Relaxed point defects in AlN (P63mc)

Each is one defect in a periodic cell, named by the atoms that it adds and removes. Nearby atoms may have rearranged, and its site needn't be the most stable one. Unless it was free, the lattice is the bulk crystal's, which may come from another functional.

One interstitial Co atom (Al32CoN32, charge +3), loosely relaxed in r2SCAN:
65
Lattice="7.7672 2.6906 -4.9788 -1.5534 8.0719 -4.9788 7.7672 2.6906 4.9788" pbc="T T T"
Co 6.214 10.759 -9.247
N 4.728 9.91 -8.146
N 7.691 9.907 -8.146
Al 6.207 8.902 -7.416
N 4.714 6.255 -5.571
N 7.765 6.411 -5.628
N 3.111 8.966 -5.589
N 6.193 8.996 -5.554
N 9.29 8.984 -5.605
N 10.756 11.591 -5.627
Al 7.767 4.715 -5.116
Al 12.225 12.438 -5.119
Al 3.17 7.157 -5.008
Al 6.202 7.217 -4.967
Al 9.336 7.209 -5
Al 10.851 9.831 -5
Al 4.644 9.878 -4.958
Al 7.757 9.871 -4.968
Al 4.658 4.483 -4.947
N 7.76 4.4 -3.167
N 1.55 4.498 -3.118
N 4.645 4.49 -3.069
N 10.872 4.484 -3.095
N 9.329 7.145 -3.107
N 3.092 7.166 -3.119
N 6.215 7.181 -3.06
N 12.443 7.162 -3.059
N 7.784 9.854 -3.055
N 10.903 9.869 -3.107
N 13.977 9.865 -3.095
N 4.651 9.855 -3.045
Al 9.367 8.94 -2.55
Al 3.092 3.594 -2.49
Al 1.564 6.27 -2.518
Al 4.646 6.283 -2.491
Al 7.773 6.293 -2.504
Al 10.892 6.268 -2.492
Al 3.075 8.942 -2.54
Al 6.219 8.981 -2.51
Al 12.444 8.952 -2.493
Al 10.864 11.642 -2.503
Al 6.146 3.623 -2.429
Al 9.373 3.623 -2.437
N 9.446 8.893 -0.664
N 3.092 3.584 -0.597
N 6.201 3.593 -0.569
N 9.286 3.59 -0.576
N 10.917 6.239 -0.592
N 4.655 6.288 -0.597
N 7.77 6.272 -0.612
N 1.482 0.849 -0.531
N 14.063 6.228 -0.522
N 6.217 9.051 -0.53
Al 7.977 9.742 -0.139
Al 3.116 1.805 0.009
Al 4.646 4.49 0.012
Al 7.746 4.488 0.022
Al 10.831 4.47 0.014
Al 9.364 7.125 -0.027
Al 6.207 7.157 0.009
N 7.77 4.494 1.933
N 10.87 4.476 1.921
Al 7.771 6.314 2.437
Al 6.227 3.578 2.471
Al 9.311 3.573 2.469

One interstitial Co atom (Al32CoN32, charge +1, atomic moments summing to 2 μB), loosely relaxed in r2SCAN:
65
Lattice="7.7672 2.6906 -4.9788 -1.5534 8.0719 -4.9788 7.7672 2.6906 4.9788" pbc="T T T"
N 4.618 9.849 -8.061
N 7.806 9.844 -8.061
Al 6.211 8.919 -7.421
N 4.687 6.275 -5.567
N 7.769 6.366 -5.61
N 3.105 8.963 -5.556
N 9.317 8.972 -5.564
N 10.799 11.615 -5.609
N 6.204 8.985 -5.549
Al 7.765 4.638 -5.074
Al 12.294 12.482 -5.074
Al 4.656 4.487 -4.968
Al 3.142 7.166 -4.982
Al 6.208 7.199 -4.965
Al 9.334 7.193 -4.98
Al 10.866 9.846 -4.98
Al 4.649 9.873 -4.964
Al 7.767 9.866 -4.968
Co 7.768 2.691 -4.022
N 1.564 4.486 -3.091
N 4.646 4.493 -3.073
N 7.761 4.531 -3.082
N 10.877 4.493 -3.084
N 3.112 7.166 -3.091
N 6.215 7.183 -3.07
N 9.326 7.167 -3.087
N 12.427 7.176 -3.071
N 4.654 9.865 -3.059
N 7.775 9.862 -3.062
N 10.884 9.866 -3.087
N 13.975 9.86 -3.084
Al 3.104 3.585 -2.486
Al 1.575 6.266 -2.482
Al 4.661 6.282 -2.486
Al 7.771 6.301 -2.475
Al 10.881 6.278 -2.487
Al 3.089 8.952 -2.524
Al 6.215 8.973 -2.492
Al 9.347 8.954 -2.524
Al 12.431 8.963 -2.487
Al 10.856 11.646 -2.476
Al 6.163 3.617 -2.44
Al 9.363 3.616 -2.443
N 1.546 0.892 -0.575
N 3.104 3.589 -0.589
N 6.206 3.593 -0.567
N 9.302 3.588 -0.57
N 4.658 6.28 -0.589
N 7.772 6.284 -0.577
N 10.89 6.258 -0.588
N 13.989 6.274 -0.572
N 9.401 8.923 -0.634
N 6.214 8.977 -0.575
Al 7.903 9.788 -0.094
Al 3.109 1.801 0.005
Al 4.65 4.49 0.012
Al 7.756 4.491 0.014
Al 10.851 4.478 0.013
Al 6.209 7.17 0.006
Al 9.347 7.15 -0.003
N 7.765 4.491 1.92
N 10.868 4.48 1.909
Al 6.21 3.59 2.488
Al 9.318 3.585 2.487
Al 7.773 6.303 2.455

One interstitial Co atom (Al32CoN32, charge -1), loosely relaxed in r2SCAN:
65
Lattice="7.7672 2.6906 -4.9788 -1.5534 8.0719 -4.9788 7.7672 2.6906 4.9788" pbc="T T T"
Co 6.228 10.743 -8.363
N 4.538 9.817 -8.023
N 7.898 9.803 -8.019
Al 6.221 8.859 -7.411
N 4.647 6.285 -5.583
N 7.77 6.253 -5.588
N 3.096 8.959 -5.564
N 9.347 8.955 -5.566
N 10.897 11.67 -5.589
N 6.219 8.932 -5.538
Al 7.765 4.424 -4.984
Al 6.219 7.136 -4.977
Al 3.091 7.174 -4.98
Al 9.312 7.162 -4.985
Al 4.655 9.859 -5.012
Al 7.782 9.858 -5.013
Al 10.882 9.88 -4.985
Al 12.478 12.589 -4.985
N 1.565 4.46 -3.086
N 4.625 4.507 -3.101
N 10.913 4.514 -3.096
N 3.137 7.178 -3.086
N 6.211 7.179 -3.1
N 9.322 7.196 -3.089
N 12.401 7.191 -3.1
N 13.976 9.818 -3.097
N 4.661 9.874 -3.12
N 7.769 9.866 -3.118
N 10.856 9.855 -3.089
N 7.759 4.61 -3.046
Al 3.105 3.572 -2.5
Al 1.606 6.25 -2.483
Al 4.674 6.289 -2.5
Al 7.768 6.322 -2.483
Al 10.867 6.296 -2.499
Al 3.131 8.974 -2.505
Al 6.212 8.972 -2.548
Al 9.307 8.976 -2.498
Al 12.409 8.966 -2.5
Al 10.834 11.638 -2.483
Al 6.129 3.637 -2.437
Al 9.417 3.636 -2.433
N 1.595 0.922 -0.68
N 13.93 6.308 -0.682
N 6.213 8.92 -0.683
N 3.106 3.59 -0.603
N 6.188 3.604 -0.559
N 9.354 3.602 -0.559
N 4.659 6.279 -0.603
N 7.771 6.292 -0.586
N 10.862 6.287 -0.604
N 9.304 8.979 -0.601
Al 3.103 1.795 -0.02
Al 4.635 4.499 0.002
Al 7.771 4.492 -0.032
Al 10.91 4.499 0.001
Al 6.212 7.179 -0.021
Al 9.315 7.19 -0.002
Al 12.419 7.18 -0.028
Al 7.721 9.893 -0.005
N 7.761 4.48 1.86
N 10.866 4.486 1.879
Al 6.197 3.597 2.432
Al 9.316 3.588 2.433
Al 7.776 6.255 2.475

One interstitial Co atom (Al32CoN32, charge -3), loosely relaxed in r2SCAN:
65
Lattice="7.7672 2.6906 -4.9788 -1.5534 8.0719 -4.9788 7.7672 2.6906 4.9788" pbc="T T T"
Co 6.287 10.724 -8.45
N 4.627 9.824 -7.452
Al 3.06 8.954 -7.366
Al 6.229 8.851 -7.292
N 7.838 9.827 -7.282
N 4.607 6.276 -5.556
N 7.778 6.162 -5.544
N 2.998 8.908 -5.487
N 9.481 8.879 -5.456
N 10.981 11.711 -5.543
N 6.207 8.837 -5.39
Al 4.609 9.836 -5.166
Al 7.831 9.83 -5.203
Al 7.771 4.216 -5.119
Al 12.663 12.689 -5.117
Al 6.22 7.052 -4.961
Al 9.312 7.111 -4.932
Al 3.046 7.162 -4.93
Al 10.928 9.908 -4.931
N 7.802 9.848 -3.233
N 4.63 9.865 -3.225
N 4.647 4.494 -3.081
N 6.217 7.077 -3.118
N 12.336 7.229 -3.117
N 1.564 4.482 -3.034
N 10.902 4.515 -3.049
N 3.117 7.169 -3.035
N 9.3 7.176 -3.04
N 13.969 9.828 -3.048
N 10.864 9.886 -3.04
Al 6.211 8.947 -2.789
Al 3.114 3.574 -2.468
N 7.789 4.539 -2.468
Al 4.677 6.281 -2.468
Al 10.859 6.304 -2.467
Al 3.162 8.996 -2.496
Al 9.281 8.993 -2.498
Al 12.398 8.971 -2.467
Al 6.153 3.625 -2.356
Al 1.626 6.238 -2.356
Al 7.759 6.331 -2.387
Al 9.431 3.636 -2.313
N 1.632 0.965 -0.947
N 13.858 6.35 -0.89
N 6.195 8.87 -0.947
N 3.098 3.562 -0.578
N 4.681 6.301 -0.578
N 10.85 6.329 -0.577
N 9.243 9.017 -0.557
N 6.131 3.637 -0.462
N 7.767 6.407 -0.508
N 9.434 3.662 -0.411
Al 7.769 4.547 -0.189
Al 7.551 9.992 -0.196
Al 3.03 1.752 -0.007
Al 4.598 4.522 0.015
Al 10.985 4.544 0.018
Al 9.302 7.238 0.049
Al 12.439 7.17 -0.035
Al 6.212 7.266 -0.006
N 7.753 4.513 1.753
N 10.962 4.533 1.861
Al 6.181 3.608 2.242
Al 9.34 3.604 2.19
Al 7.772 6.218 2.482

One interstitial Co atom (Al32CoN32, charge -2, atomic moments summing to 0.6 μB), loosely relaxed in r2SCAN:
65
Lattice="7.7672 2.6906 -4.9788 -1.5534 8.0719 -4.9788 7.7672 2.6906 4.9788" pbc="T T T"
Co 6.442 10.633 -8.387
N 4.587 9.832 -7.983
Al 3.083 8.966 -7.438
Al 6.215 8.832 -7.327
N 7.865 9.812 -7.278
N 7.773 6.233 -5.553
N 4.614 6.276 -5.561
N 10.917 11.68 -5.553
N 9.459 8.891 -5.451
N 3.072 8.959 -5.546
N 6.129 8.882 -5.448
Al 7.798 9.85 -5.231
Al 7.789 4.338 -4.969
Al 4.644 4.496 -4.977
Al 6.204 7.096 -4.959
Al 3.056 7.179 -4.964
Al 4.619 9.862 -4.991
Al 12.566 12.613 -4.968
Al 9.325 7.127 -4.932
Al 10.919 9.888 -4.932
N 7.771 9.865 -3.21
N 1.564 4.473 -3.062
N 4.649 4.493 -3.07
N 10.921 4.521 -3.068
N 6.211 7.129 -3.105
N 3.125 7.174 -3.063
N 12.393 7.197 -3.095
N 13.974 9.81 -3.068
N 4.631 9.894 -3.12
N 7.762 4.568 -3.004
N 9.316 7.178 -3.041
N 10.871 9.872 -3.041
Al 6.208 8.962 -2.673
Al 0.009 3.559 -2.467
Al 3.113 3.573 -2.472
Al 4.678 6.283 -2.472
Al 7.759 6.303 -2.46
Al 10.873 6.303 -2.473
Al 3.138 8.978 -2.467
Al 9.281 8.993 -2.519
Al 12.407 8.96 -2.473
Al 6.19 3.603 -2.447
Al 1.643 6.228 -2.363
Al 9.441 3.659 -2.347
N 1.607 0.995 -0.832
N 6.156 8.876 -0.834
N 13.898 6.328 -0.675
N 3.119 3.574 -0.578
N 6.195 3.6 -0.565
N 4.679 6.278 -0.578
N 7.76 6.317 -0.568
N 10.854 6.322 -0.582
N 9.246 9.014 -0.581
N 9.355 3.707 -0.468
Al 7.587 9.97 -0.174
Al 3.073 1.775 -0.012
Al 4.643 4.497 0.008
Al 7.751 4.525 -0.012
Al 10.939 4.535 0.02
Al 6.215 7.217 -0.012
Al 9.294 7.22 0.015
N 7.73 4.498 1.859
N 10.914 4.513 1.874
Al 9.325 3.599 2.306
Al 6.187 3.605 2.448

One interstitial Co atom (Al32CoN32, atomic moments summing to 1 μB), loosely relaxed in r2SCAN:
65
Lattice="7.7672 2.6906 -4.9788 -1.5534 8.0719 -4.9788 7.7672 2.6906 4.9788" pbc="T T T"
Co 6.308 10.704 -8.487
N 4.566 9.848 -8.057
N 7.9 9.793 -8.09
Al 6.198 8.865 -7.375
N 4.659 6.287 -5.579
N 7.764 6.282 -5.593
N 3.099 8.967 -5.567
N 9.333 8.962 -5.568
N 10.869 11.661 -5.593
N 6.213 8.95 -5.523
Al 7.736 4.482 -5.03
Al 3.111 7.175 -4.985
Al 6.214 7.151 -4.964
Al 9.316 7.167 -4.99
Al 4.648 9.866 -4.983
Al 7.779 9.86 -4.981
Al 10.879 9.875 -4.99
Al 12.413 12.585 -5.031
N 1.562 4.465 -3.09
N 4.634 4.5 -3.092
N 10.895 4.507 -3.087
N 7.738 4.573 -3.077
N 3.13 7.178 -3.09
N 6.21 7.181 -3.083
N 9.32 7.176 -3.096
N 12.404 7.189 -3.101
N 13.973 9.837 -3.086
N 4.657 9.874 -3.095
N 7.772 9.864 -3.086
N 10.873 9.866 -3.096
Al 3.102 3.577 -2.494
Al 1.611 6.246 -2.488
Al 4.667 6.288 -2.494
Al 7.764 6.313 -2.486
Al 10.874 6.293 -2.496
Al 3.116 8.969 -2.507
Al 6.209 8.974 -2.521
Al 9.33 8.963 -2.521
Al 12.415 8.962 -2.497
Al 10.842 11.646 -2.486
Al 6.142 3.629 -2.442
Al 9.403 3.652 -2.398
N 13.924 6.312 -0.667
N 1.568 0.91 -0.635
N 3.104 3.588 -0.6
N 6.197 3.598 -0.569
N 4.66 6.281 -0.6
N 7.766 6.286 -0.588
N 10.866 6.276 -0.6
N 9.356 8.949 -0.633
N 6.211 8.952 -0.634
N 9.336 3.597 -0.546
Al 7.815 9.841 -0.09
Al 3.099 1.797 -0.01
Al 4.638 4.498 -0.002
Al 7.761 4.495 -0.005
Al 10.895 4.497 0.014
Al 6.208 7.181 -0.01
Al 9.323 7.172 -0.007
Al 12.409 7.186 -0.019
N 7.759 4.485 1.883
N 10.866 4.485 1.895
Al 6.191 3.601 2.442
Al 9.314 3.591 2.457
Al 7.772 6.27 2.472

One interstitial Co atom (Al32CoN32, charge +2, atomic moments summing to 1 μB), loosely relaxed in r2SCAN:
65
Lattice="7.7672 2.6906 -4.9788 -1.5534 8.0719 -4.9788 7.7672 2.6906 4.9788" pbc="T T T"
N 4.706 9.896 -8.123
N 7.713 9.891 -8.124
Al 6.207 8.905 -7.426
N 4.7 6.256 -5.578
N 7.767 6.398 -5.631
N 3.111 8.965 -5.587
N 6.195 8.988 -5.559
N 9.297 8.983 -5.6
N 10.78 11.6 -5.622
Al 7.768 4.711 -5.06
Al 12.287 12.422 -5.124
Al 4.663 4.474 -4.959
Al 3.156 7.161 -5.005
Al 6.201 7.206 -4.975
Al 9.335 7.208 -4.997
Al 10.857 9.833 -5.001
Al 4.646 9.877 -4.965
Al 7.758 9.87 -4.973
Co 7.768 2.707 -4.211
N 1.555 4.499 -3.11
N 4.644 4.486 -3.076
N 7.761 4.517 -3.098
N 10.872 4.488 -3.096
N 3.094 7.168 -3.115
N 6.21 7.17 -3.084
N 9.332 7.167 -3.104
N 12.443 7.161 -3.064
N 4.651 9.858 -3.056
N 7.779 9.856 -3.064
N 10.9 9.875 -3.106
N 13.974 9.859 -3.1
Al 3.096 3.592 -2.49
Al 1.553 6.28 -2.518
Al 4.648 6.279 -2.498
Al 7.773 6.309 -2.484
Al 10.886 6.273 -2.495
Al 3.079 8.948 -2.537
Al 6.215 8.956 -2.52
Al 9.363 8.954 -2.544
Al 12.438 8.953 -2.498
Al 10.876 11.657 -2.505
Al 6.17 3.641 -2.443
Al 9.352 3.639 -2.449
N 9.424 8.907 -0.655
N 3.092 3.578 -0.595
N 6.205 3.59 -0.575
N 9.295 3.586 -0.58
N 10.909 6.244 -0.595
N 4.648 6.268 -0.601
N 7.778 6.276 -0.59
N 6.215 8.951 -0.606
N 1.491 0.856 -0.534
N 14.053 6.238 -0.527
Al 7.913 9.725 -0.147
Al 3.108 1.793 0.003
Al 4.647 4.479 0.008
Al 7.755 4.487 0.011
Al 10.842 4.47 0.01
Al 6.205 7.145 -0.01
Al 9.36 7.135 -0.02
N 7.771 4.491 1.921
N 10.868 4.476 1.916
Al 7.772 6.307 2.435
Al 6.23 3.579 2.483
Al 9.309 3.573 2.481
